Relaxed structures from a DFT study of Co substituting for Si at the coincidence interface of Si-terminated CoSi2(111) with Ti(0001)

They can include metastable forms and reference structures, such as a clean host or a free molecule. Learned potentials proposed many of the starting structures, and made any amorphous part.

A slab (Co36Si69Ti48, net moment 16.5 μB), relaxed in r2SCAN with the first 33 atoms held:
153
Lattice="9.3964 3.255 0 -7.5171 6.51 0 0 0 35.7" pbc="T T F"
Ti -2.58 3.977 13.349
Ti -0.26 5.552 13.349
Ti -2.784 6.773 13.349
Ti 3.94 2.814 13.506
Ti 2.346 4.963 13.506
Ti 5.004 5.27 13.506
Ti 0.183 2.941 13.698
Ti -5.062 4.899 13.698
Ti -0.744 8.462 13.698
Ti 1.878 1.007 14.305
Ti 7.6 4.387 14.305
Ti 1.812 7.653 14.305
Si -1.721 3.299 15.64
Si 1.962 3.299 15.58
Si 5.573 3.314 15.58
Si -3.801 6.369 15.64
Si 3.755 6.434 15.58
Si -0.102 6.635 15.64
Si 0.005 0.009 15.672
Co 3.778 2.088 16.165
Co -1.875 5.434 16.181
Co 1.797 5.467 16.165
Co 5.714 5.493 16.165
Co 0.105 2.149 16.272
Co -5.709 5.362 16.272
Co -0.02 8.791 16.272
Si 3.763 4.349 17.016
Si 1.924 1.046 17.115
Si -3.763 4.343 17.086
Si 0.015 4.344 17.086
Si 7.544 4.408 17.115
Si -1.876 7.615 17.086
Si 1.822 7.593 17.115
Ti 4.749 1.664 6.499
Ti 3.765 4.343 6.507
Ti 0.952 4.828 6.499
Ti -1.876 5.427 6.533
Ti 5.589 6.535 6.5
Ti 1.882 2.103 6.628
Ti -0.952 2.657 6.592
Ti 6.646 3.834 6.628
Ti -4.737 6.015 6.59
Ti 2.764 7.093 6.625
Ti 0.064 7.612 6.587
Ti 0.004 0.004 6.834
Ti -2.206 3.78 8.727
Ti 2.532 5.453 8.749
Ti -0.282 5.966 8.724
Ti -3.139 6.539 8.726
Ti 6.265 2.17 8.76
Ti 3.418 2.722 8.751
Ti 0.63 3.263 8.764
Ti -5.004 4.342 8.762
Ti 5.341 4.854 8.752
Ti 1.553 0.582 9.028
Ti 8.125 4.31 9.031
Ti 1.609 8.135 9.023
Ti 4.794 1.744 11.082
Ti 3.762 4.348 11.1
Ti 0.991 4.759 11.082
Ti -1.875 5.434 11.13
Ti 5.502 6.543 11.082
Ti -0.972 2.744 11.266
Ti -4.656 5.995 11.267
Ti 0.002 7.562 11.265
Ti 1.92 2.112 11.478
Ti 6.62 3.872 11.481
Ti 2.746 7.061 11.48
Ti 0.005 0.01 12.129
Si 3.77 2.169 18.543
Si -1.871 5.435 18.541
Si 1.87 5.433 18.543
Si 5.651 5.442 18.541
Si 0.032 2.18 18.588
Si -5.644 5.414 18.587
Si -0.008 8.707 18.594
Co -3.747 4.348 19.327
Co 3.767 4.35 19.288
Co 1.906 1.085 19.371
Co 0.001 4.354 19.357
Co 7.518 4.376 19.369
Co -1.881 7.597 19.355
Co 1.873 7.584 19.368
Si 0 0.007 20.122
Si -1.867 3.275 20.137
Si 1.892 3.268 20.097
Si 5.64 3.263 20.116
Si -3.743 6.517 20.137
Si -0.004 6.517 20.135
Si 3.76 6.508 20.119
Si -3.751 4.344 21.556
Si 3.763 4.357 21.619
Si 1.901 1.089 21.661
Si 0.002 4.342 21.655
Si 7.52 4.363 21.662
Si -1.882 7.593 21.657
Si 1.896 7.601 21.662
Co -0.009 0.025 22.425
Co 5.635 3.242 22.419
Co 1.892 3.264 22.393
Co 0.029 6.527 22.437
Co -1.913 3.293 22.47
Co -3.756 6.461 22.471
Co 3.812 6.534 22.454
Si 0.003 2.189 23.169
Si 3.762 2.163 23.164
Si 5.645 5.346 23.159
Si 1.901 5.433 23.165
Si -5.707 5.468 23.163
Si -1.8 5.478 23.169
Si 0.003 8.692 23.175
Co -3.753 4.341 23.899
Si 1.886 3.26 24.699
Si 5.657 3.332 24.746
Si -7.454 6.468 24.748
Si -1.799 3.214 24.778
Si -0.064 6.489 24.755
Si 3.688 6.474 24.768
Si -3.748 6.601 24.776
Co 0.052 2.13 25.473
Co 3.784 2.236 25.468
Co -5.514 5.359 25.493
Co -1.993 5.361 25.497
Co 1.824 5.413 25.47
Co 5.645 5.565 25.492
Co 0.006 8.685 25.473
Si 1.916 1.089 26.249
Si 7.538 4.336 26.242
Si 3.752 4.369 26.247
Si -1.872 7.613 26.241
Si 1.875 7.593 26.242
Si -0.008 4.318 26.251
Si 5.649 5.339 27.747
Si -5.708 5.47 27.748
Si 0.028 2.164 27.773
Si 3.764 2.194 27.769
Co -3.752 4.342 27.804
Si 1.87 5.416 27.771
Si -1.797 5.474 27.75
Si 0.008 8.684 27.783
Co 1.891 1.077 28.545
Co -0.003 4.348 28.546
Co 3.773 4.35 28.541
Co 7.521 4.348 28.534
Co -1.875 7.594 28.533
Co 1.893 7.601 28.535
Si -1.942 3.297 28.973
Si -3.751 6.436 28.974
Si 3.833 6.554 28.973
Si -0.002 0.002 29.206
Si 1.883 3.261 29.201
Si 5.653 3.257 29.2
Si 0.005 6.527 29.201

A slab (Co36Si69Ti48, net moment 16.5 μB), relaxed in r2SCAN with the first 33 atoms held:
153
Lattice="9.3964 3.255 0 -7.5171 6.51 0 0 0 35.7" pbc="T T F"
Ti -2.58 3.977 13.349
Ti -0.26 5.552 13.349
Ti -2.784 6.773 13.349
Ti 3.94 2.814 13.506
Ti 2.346 4.963 13.506
Ti 5.004 5.27 13.506
Ti 0.183 2.941 13.698
Ti -5.062 4.899 13.698
Ti -0.744 8.462 13.698
Ti 1.878 1.007 14.305
Ti 7.6 4.387 14.305
Ti 1.812 7.653 14.305
Si -1.721 3.299 15.64
Si 1.962 3.299 15.58
Si 5.573 3.314 15.58
Si -3.801 6.369 15.64
Si 3.755 6.434 15.58
Si -0.102 6.635 15.64
Si 0.005 0.009 15.672
Co 3.778 2.088 16.165
Co -1.875 5.434 16.181
Co 1.797 5.467 16.165
Co 5.714 5.493 16.165
Co 0.105 2.149 16.272
Co -5.709 5.362 16.272
Co -0.02 8.791 16.272
Si 3.763 4.349 17.016
Si 1.924 1.046 17.115
Si -3.763 4.343 17.086
Si 0.015 4.344 17.086
Si 7.544 4.408 17.115
Si -1.876 7.615 17.086
Si 1.822 7.593 17.115
Ti 4.746 1.661 6.499
Ti 3.763 4.34 6.509
Ti 0.951 4.826 6.501
Ti -1.879 5.426 6.533
Ti 5.587 6.532 6.503
Ti 1.879 2.1 6.631
Ti -0.954 2.656 6.593
Ti 6.644 3.832 6.627
Ti -4.74 6.012 6.591
Ti 2.763 7.09 6.625
Ti 0.062 7.609 6.586
Ti 0.003 0.002 6.836
Ti -2.208 3.779 8.728
Ti -0.285 5.964 8.724
Ti -3.142 6.537 8.726
Ti 3.415 2.719 8.753
Ti 0.629 3.261 8.766
Ti -5.007 4.34 8.764
Ti 5.339 4.851 8.754
Ti 2.53 5.451 8.751
Ti -1.254 8.677 8.759
Ti 1.549 0.58 9.032
Ti 8.123 4.309 9.03
Ti 1.606 8.132 9.022
Ti 4.794 1.741 11.082
Ti 3.762 4.346 11.102
Ti 0.99 4.758 11.082
Ti -1.876 5.432 11.13
Ti 5.502 6.541 11.082
Ti -0.973 2.742 11.267
Ti -4.656 5.993 11.266
Ti 0.002 7.559 11.265
Ti 1.919 2.111 11.479
Ti 6.62 3.869 11.48
Ti 2.747 7.063 11.48
Ti 0.004 0.011 12.131
Si 3.77 2.167 18.545
Si -1.873 5.434 18.545
Si 1.871 5.437 18.546
Si 5.651 5.446 18.545
Si 0.027 2.182 18.594
Si -5.642 5.412 18.591
Si -0.008 8.71 18.59
Co 0.001 4.355 19.348
Co 3.763 4.35 19.278
Co -1.876 7.6 19.348
Co 1.906 1.085 19.361
Co -3.745 4.347 19.351
Co 7.516 4.371 19.364
Co 1.867 7.592 19.365
Si 0.004 0.01 20.131
Si -1.872 3.275 20.141
Si 1.89 3.266 20.104
Si 5.634 3.267 20.11
Si -3.742 6.51 20.128
Si -0.006 6.513 20.13
Si 3.764 6.511 20.107
Si 3.754 4.343 21.611
Si 0.008 4.358 21.648
Si 1.888 1.087 21.655
Si -3.74 4.342 21.657
Si 7.523 4.353 21.662
Si -1.87 7.602 21.651
Si 1.883 7.621 21.662
Co 0.006 0.03 22.443
Co -1.846 3.259 22.449
Co 1.873 3.253 22.401
Co 5.634 3.264 22.413
Co -3.751 6.518 22.426
Co 0.011 6.522 22.433
Co 3.758 6.51 22.403
Si 5.645 5.435 23.147
Si 3.77 2.171 23.178
Si -5.633 5.427 23.166
Si -1.871 5.437 23.177
Si 1.886 5.435 23.176
Si 0.002 8.693 23.169
Si 0.007 2.174 23.264
Si 1.894 3.256 24.624
Si -0.001 0.021 24.734
Si -1.837 3.282 24.737
Si 5.649 3.259 24.716
Si -3.77 6.532 24.725
Si 0.022 6.51 24.732
Si 3.754 6.502 24.704
Co 5.68 5.461 25.436
Co 3.739 2.193 25.506
Co -5.646 5.397 25.46
Co 1.884 5.38 25.5
Co -1.892 5.468 25.478
Co 0.005 8.679 25.471
Co 0.047 2.196 25.635
Si 1.878 1.006 26.238
Si 7.526 4.341 26.21
Si 3.875 4.403 26.214
Si -3.756 4.362 26.251
Si -0.073 4.378 26.252
Si -1.873 7.618 26.272
Si 1.877 7.573 26.264
Co 1.976 3.301 26.958
Si 3.848 2.156 27.835
Si -1.867 5.442 27.792
Si -5.676 5.458 27.777
Si 1.892 5.458 27.839
Si 5.699 5.481 27.756
Si 0.036 8.714 27.771
Co 7.709 4.478 28.448
Co 1.763 1.218 28.465
Co 0.042 4.159 28.479
Co 3.822 4.343 28.486
Co -3.79 4.413 28.541
Co -1.826 7.611 28.574
Co 1.861 7.565 28.572
Si 5.801 3.36 29.139
Si -1.942 3.355 29.183
Si 0.007 6.361 29.189
Si 3.789 6.521 29.166
Si -3.859 6.589 29.164
Si 1.917 9.706 29.187
Si 1.98 3.308 29.365

A slab (Co36Si69Ti48, net moment 18.8 μB), relaxed in r2SCAN with the first 33 atoms held:
153
Lattice="9.3964 3.255 0 -7.5171 6.51 0 0 0 35.7" pbc="T T F"
Ti -2.58 3.977 13.349
Ti -0.26 5.552 13.349
Ti -2.784 6.773 13.349
Ti 3.94 2.814 13.506
Ti 2.346 4.963 13.506
Ti 5.004 5.27 13.506
Ti 0.183 2.941 13.698
Ti -5.062 4.899 13.698
Ti -0.744 8.462 13.698
Ti 1.878 1.007 14.305
Ti 7.6 4.387 14.305
Ti 1.812 7.653 14.305
Si -1.721 3.299 15.64
Si 1.962 3.299 15.58
Si 5.573 3.314 15.58
Si -3.801 6.369 15.64
Si 3.755 6.434 15.58
Si -0.102 6.635 15.64
Si 0.005 0.009 15.672
Co 3.778 2.088 16.165
Co -1.875 5.434 16.181
Co 1.797 5.467 16.165
Co 5.714 5.493 16.165
Co 0.105 2.149 16.272
Co -5.709 5.362 16.272
Co -0.02 8.791 16.272
Si 3.763 4.349 17.016
Si 1.924 1.046 17.115
Si -3.763 4.343 17.086
Si 0.015 4.344 17.086
Si 7.544 4.408 17.115
Si -1.876 7.615 17.086
Si 1.822 7.593 17.115
Ti 4.742 1.662 6.498
Ti 3.759 4.34 6.507
Ti 0.946 4.827 6.498
Ti -1.883 5.426 6.533
Ti 5.582 6.534 6.501
Ti 1.875 2.101 6.63
Ti -0.959 2.657 6.592
Ti 6.639 3.833 6.627
Ti -4.745 6.013 6.591
Ti 2.758 7.091 6.624
Ti 0.057 7.611 6.585
Ti -0.002 0.004 6.834
Ti -2.212 3.779 8.728
Ti 2.526 5.45 8.749
Ti -0.289 5.964 8.723
Ti -3.146 6.538 8.726
Ti 6.259 2.168 8.758
Ti 3.412 2.719 8.752
Ti 0.624 3.261 8.764
Ti -5.011 4.34 8.763
Ti 5.334 4.852 8.751
Ti 1.545 0.58 9.032
Ti 8.118 4.309 9.029
Ti 1.602 8.133 9.02
Ti 4.792 1.742 11.081
Ti 3.761 4.347 11.1
Ti 0.989 4.758 11.082
Ti -1.877 5.433 11.13
Ti 5.5 6.542 11.083
Ti -0.973 2.743 11.266
Ti -4.657 5.994 11.266
Ti 0 7.56 11.265
Ti 1.92 2.112 11.479
Ti 6.618 3.871 11.481
Ti 2.743 7.063 11.479
Ti 0.003 0.01 12.129
Si 3.771 2.168 18.545
Si -1.874 5.434 18.545
Si 1.871 5.434 18.545
Si 5.65 5.446 18.544
Si 0.029 2.181 18.591
Si -5.643 5.413 18.591
Si -0.008 8.708 18.591
Co 3.764 4.349 19.282
Co 1.907 1.087 19.362
Co -3.748 4.348 19.351
Co 0.003 4.353 19.351
Co 7.516 4.372 19.361
Co -1.877 7.599 19.351
Co 1.867 7.587 19.361
Si 0.004 0.008 20.12
Si -1.873 3.276 20.132
Si 1.891 3.266 20.113
Si 5.636 3.267 20.112
Si -3.743 6.51 20.132
Si -0.007 6.512 20.132
Si 3.763 6.511 20.112
Si 3.764 4.349 21.62
Si 1.887 1.091 21.658
Si -3.753 4.347 21.656
Si 0.008 4.351 21.656
Si 7.524 4.353 21.657
Si -1.877 7.606 21.657
Si 1.881 7.604 21.657
Co 0.005 0.008 22.414
Co -1.87 3.265 22.432
Co 1.89 3.263 22.413
Co 5.64 3.268 22.413
Co -3.755 6.514 22.431
Co 0.002 6.521 22.431
Co 3.761 6.513 22.413
Si 0.011 2.177 23.174
Si 3.766 2.178 23.172
Si -5.636 5.428 23.174
Si -1.875 5.433 23.184
Si 1.883 5.429 23.172
Si 5.641 5.434 23.172
Si 0.002 8.692 23.175
Si 0.004 0.007 24.711
Si -1.876 3.266 24.73
Si 1.885 3.262 24.719
Si 5.642 3.264 24.718
Si -3.75 6.517 24.729
Si 0.002 6.514 24.73
Si 3.761 6.516 24.718
Co 0.004 2.175 25.479
Co 3.767 2.178 25.479
Co -5.635 5.432 25.479
Co -1.876 5.432 25.493
Co 1.883 5.427 25.479
Co 5.639 5.434 25.479
Co 0.005 8.686 25.48
Si 1.884 1.092 26.233
Si 7.52 4.345 26.234
Si 1.886 7.598 26.234
Si -3.755 4.343 26.262
Si 0.007 4.346 26.262
Si 3.763 4.345 26.255
Si -1.877 7.603 26.263
Si 0 2.188 27.784
Si 3.747 2.168 27.781
Si -5.623 5.428 27.782
Si -1.875 5.432 27.788
Si 1.883 5.446 27.781
Si 5.653 5.421 27.781
Si -0.005 8.678 27.784
Co 1.866 1.086 28.519
Co -3.748 4.338 28.547
Co 3.761 4.345 28.537
Co 7.53 4.333 28.519
Co 0.006 4.355 28.547
Co -1.885 7.599 28.547
Co 1.89 7.616 28.52
Co 0.003 0.005 29.244
Si -1.881 3.255 29.182
Si 1.897 3.267 29.175
Si 5.626 3.269 29.175
Si -3.757 6.522 29.182
Si 0.011 6.514 29.183
Si 3.763 6.497 29.176

A slab (Co36Si69Ti48, net moment 12.3 μB), relaxed in r2SCAN with the first 33 atoms held:
153
Lattice="9.3964 3.255 0 -7.5171 6.51 0 0 0 35.7" pbc="T T F"
Ti -2.58 3.977 13.349
Ti -0.26 5.552 13.349
Ti -2.784 6.773 13.349
Ti 3.94 2.814 13.506
Ti 2.346 4.963 13.506
Ti 5.004 5.27 13.506
Ti 0.183 2.941 13.698
Ti -5.062 4.899 13.698
Ti -0.744 8.462 13.698
Ti 1.878 1.007 14.305
Ti 7.6 4.387 14.305
Ti 1.812 7.653 14.305
Si -1.721 3.299 15.64
Si 1.962 3.299 15.58
Si 5.573 3.314 15.58
Si -3.801 6.369 15.64
Si 3.755 6.434 15.58
Si -0.102 6.635 15.64
Si 0.005 0.009 15.672
Co 3.778 2.088 16.165
Co -1.875 5.434 16.181
Co 1.797 5.467 16.165
Co 5.714 5.493 16.165
Co 0.105 2.149 16.272
Co -5.709 5.362 16.272
Co -0.02 8.791 16.272
Si 3.763 4.349 17.016
Si 1.924 1.046 17.115
Si -3.763 4.343 17.086
Si 0.015 4.344 17.086
Si 7.544 4.408 17.115
Si -1.876 7.615 17.086
Si 1.822 7.593 17.115
Co 2.721 8.97 5.188
Ti 5.41 6.683 6.444
Ti 4.662 1.721 6.472
Ti -1.11 2.763 6.504
Ti 6.514 3.955 6.526
Ti 3.601 4.38 6.466
Ti 0.865 4.889 6.452
Ti -1.962 5.568 6.488
Ti 0.084 7.765 6.508
Ti 1.727 2.064 6.57
Ti -4.854 6.075 6.725
Ti 2.676 7.177 6.741
Ti 9.266 3.367 7.022
Ti -2.334 3.892 8.648
Ti -0.358 6.077 8.649
Ti 6.205 2.271 8.678
Ti 3.293 2.771 8.698
Ti 0.494 3.315 8.677
Ti 5.193 4.949 8.651
Ti 2.409 5.499 8.789
Ti -3.198 6.63 8.765
Ti 4.291 7.65 8.909
Ti 7.955 4.447 9.039
Ti 1.429 0.67 9.19
Ti 1.521 8.23 9.183
Ti 4.788 1.779 11.061
Ti 3.764 4.367 11.083
Ti 0.963 4.77 11.059
Ti -1.889 5.427 11.12
Ti 5.538 6.522 11.071
Ti -0.979 2.753 11.266
Ti -4.681 6.02 11.303
Ti -0.034 7.533 11.265
Ti 1.935 2.162 11.491
Ti 6.637 3.873 11.499
Ti 2.737 7.067 11.505
Ti 0.007 0.009 12.144
Si 3.772 2.169 18.545
Si -1.874 5.433 18.546
Si 1.871 5.433 18.545
Si 5.649 5.446 18.544
Si 0.029 2.181 18.591
Si -5.642 5.413 18.591
Si -0.008 8.708 18.591
Co 3.764 4.349 19.283
Co 1.909 1.088 19.361
Co -3.748 4.348 19.351
Co 0.003 4.353 19.351
Co 7.514 4.372 19.361
Co -1.877 7.599 19.351
Co 1.868 7.585 19.361
Si 0.005 0.008 20.11
Si -1.874 3.276 20.132
Si 1.891 3.267 20.116
Si 5.635 3.267 20.115
Si -3.742 6.51 20.132
Si -0.007 6.511 20.132
Si 3.764 6.51 20.115
Si 3.764 4.349 21.622
Si 1.889 1.094 21.658
Si -3.752 4.347 21.657
Si 0.008 4.35 21.656
Si 7.521 4.353 21.658
Si -1.876 7.605 21.658
Si 1.883 7.6 21.658
Co 0.005 0.008 22.398
Co -1.871 3.264 22.431
Co 1.892 3.266 22.418
Co 5.637 3.267 22.418
Co -3.754 6.516 22.43
Co 0.005 6.519 22.43
Co 3.763 6.511 22.418
Si 0.011 2.175 23.166
Si 3.764 2.178 23.183
Si -5.638 5.429 23.166
Si -1.874 5.432 23.186
Si 1.885 5.43 23.183
Si 5.642 5.433 23.183
Si 0.004 8.692 23.167
Si 0.005 0.006 24.693
Si -1.875 3.267 24.727
Si 1.887 3.271 24.726
Si 5.635 3.26 24.725
Si -3.748 6.515 24.728
Si 0.001 6.511 24.728
Si 3.769 6.51 24.726
Co 0.004 2.176 25.464
Co 3.757 2.171 25.495
Co -5.632 5.431 25.463
Co -1.875 5.431 25.496
Co 1.883 5.44 25.497
Co 5.652 5.428 25.496
Co 0.005 8.684 25.465
Si 1.873 1.085 26.247
Si 7.533 4.336 26.248
Si 1.888 7.612 26.249
Si -3.759 4.343 26.263
Si 0.01 4.341 26.262
Si 3.764 4.344 26.25
Si -1.874 7.606 26.263
Si 0.004 2.192 27.756
Si 3.718 2.152 27.798
Si -5.621 5.423 27.753
Si -1.874 5.43 27.789
Si 5.683 5.402 27.798
Si 1.886 5.48 27.8
Si -0.008 8.677 27.755
Co 1.833 1.061 28.523
Co 3.762 4.343 28.526
Co 7.569 4.314 28.524
Co 1.888 7.657 28.526
Co -3.75 4.332 28.551
Co 0.013 4.355 28.551
Co -1.887 7.602 28.552
Si -1.874 3.265 29.174
Si 1.899 3.272 29.155
Si 5.622 3.266 29.156
Si -3.749 6.511 29.173
Si -0.001 6.512 29.176
Si 3.77 6.491 29.157
